Relaxed surfaces of Cd4CaO5 (I4/m)

Miller indices refer to the conventional cell with roughly a = 7.5 Å, c = 4.7 Å. A slab's termination, or an adsorbate's site, needn't be the most stable one. Unless it was free, the lattice is the bulk crystal's, which may come from another functional.

A (001) slab (5 Ca, 20 Cd and 25 O atoms), relaxed in r2SCAN:
50
Lattice="7.4508 0 0 0 7.4508 0 0 0 24.4926" pbc="T T F"
Ca 0 0 7.515
O 5.193 0.779 7.512
Cd 3.007 1.497 7.535
O 0.779 2.258 7.512
Cd 5.954 3.007 7.535
O 3.725 3.725 7.53
Cd 1.497 4.444 7.535
O 6.671 5.193 7.512
Cd 4.444 5.954 7.535
O 2.258 6.671 7.512
O 0 0 9.841
Cd 5.208 0.734 9.872
O 2.963 1.482 9.889
Cd 0.734 2.243 9.872
O 5.969 2.963 9.889
Ca 3.725 3.725 9.899
O 1.482 4.487 9.889
Cd 6.716 5.208 9.872
O 4.487 5.969 9.889
Cd 2.243 6.716 9.872
Ca 0 0 12.246
O 5.212 0.758 12.246
Cd 2.992 1.48 12.246
O 0.758 2.238 12.246
Cd 5.97 2.992 12.246
O 3.725 3.725 12.246
Cd 1.48 4.459 12.246
O 6.693 5.212 12.246
Cd 4.459 5.97 12.246
O 2.238 6.693 12.246
Cd 5.208 0.734 14.621
O 2.963 1.482 14.603
Cd 0.734 2.243 14.621
O 5.969 2.963 14.603
Ca 3.725 3.725 14.594
O 1.482 4.487 14.603
Cd 6.716 5.208 14.621
O 4.487 5.969 14.603
Cd 2.243 6.716 14.621
O 0 0 14.652
Ca 0 0 16.978
O 5.193 0.779 16.98
Cd 3.007 1.497 16.957
O 0.779 2.258 16.98
Cd 5.954 3.007 16.957
O 3.725 3.725 16.963
Cd 1.497 4.444 16.957
O 6.671 5.193 16.98
Cd 4.444 5.954 16.957
O 2.258 6.671 16.98

A (310) slab (5 Ca, 20 Cd and 25 O atoms), relaxed in r2SCAN:
50
Lattice="4.7363 0 0 2.3682 11.7808 0 0 0 24.4736" pbc="T T F"
O 2.368 0.055 7.517
Cd 2.368 2.362 7.547
O 2.368 4.697 7.53
Cd 4.736 4.706 7.54
O 4.736 7.02 7.53
O 2.368 9.418 7.507
Ca 4.736 9.43 7.507
Cd 4.736 0.031 7.569
O 4.736 2.373 7.551
Cd 2.368 7.037 7.55
O 4.736 9.439 9.84
Cd 2.368 0.021 9.872
O 2.368 2.347 9.919
Cd 4.736 2.359 9.89
Ca 2.368 4.704 9.902
O 4.736 4.704 9.901
O 2.368 7.075 9.874
Cd 4.736 7.065 9.877
Cd 2.368 9.414 9.852
O 2.368 11.777 9.874
Ca 0 0 12.237
O 2.368 0 12.237
Cd 4.736 4.699 12.247
Cd 2.368 7.082 12.227
O 4.736 7.064 12.199
O 2.368 9.413 12.218
Cd 4.736 9.425 12.196
Cd 2.368 2.355 12.278
O 4.736 2.368 12.255
O 2.368 4.717 12.274
O 4.736 0.004 14.599
O 2.368 2.341 14.634
Cd 4.736 2.367 14.622
Cd 2.368 4.716 14.596
O 4.736 4.705 14.599
O 2.368 7.077 14.573
Ca 4.736 7.077 14.571
Cd 2.368 9.422 14.584
O 4.736 9.434 14.554
Cd 4.736 11.76 14.601
Cd 4.736 4.744 16.923
O 2.368 4.761 16.944
Cd 2.368 7.074 16.934
O 4.736 7.084 16.943
O 2.368 9.408 16.923
Cd 4.736 9.419 16.926
Cd 2.368 11.749 16.904
Ca 2.368 2.351 16.967
O 4.736 2.363 16.967
O 4.736 11.726 16.956
